Relaxed crystal structures

Au4In2AlSn3 (P3m1), relaxed in r2SCAN:
{"group": "P3m1", "cell": {"a": 4.467, "c": 13.204}, "sites": [["Au", "1a", 0, 0, 0], ["Au", "1a", 0, 0, 0.2192], ["Au", "1b", "1/3", "2/3", 0.4892], ["Au", "1b", "1/3", "2/3", 0.7045], ["In", "1a", 0, 0, 0.7785], ["In", "1b", "1/3", "2/3", 0.2862], ["Al", "1a", 0, 0, 0.4227], ["Sn", "1b", "1/3", "2/3", 0.9214], ["Sn", "1c", "2/3", "1/3", 0.1121], ["Sn", "1c", "2/3", "1/3", 0.5877]]}

Cs3LiSn4 (Cmcm), relaxed in r2SCAN:
{"group": "Cmcm", "cell": {"a": 7.482, "b": 16.694, "c": 10.64}, "sites": [["Li", "4a", 0, 0, 0], ["Sn", "8g", 0.1998, 0.0334, 0.25], ["Sn", "8f", 0, 0.1595, 0.1137], ["Cs", "8f", 0, 0.3859, 0.0447], ["Cs", "4c", 0, 0.7758, 0.25]]}

CsSn (I41/a), relaxed in r2SCAN:
{"group": "I4_1/a", "origin": 1, "cell": {"a": 15.254, "c": 7.569}, "sites": [["Cs", "16f", 0.1859, 0.0795, 0.6338], ["Sn", "16f", 0.0876, 0.0445, 0.1341]]}

CsSn (P42/nmc), relaxed in r2SCAN:
{"group": "P4_2/nmc", "origin": 1, "cell": {"a": 7.502, "c": 13.139}, "sites": [["Cs", "4d", 0, 0.5, 0.8325], ["Cs", "4c", 0, 0, 0.3568], ["Sn", "8g", 0, 0.1988, 0.0791]]}
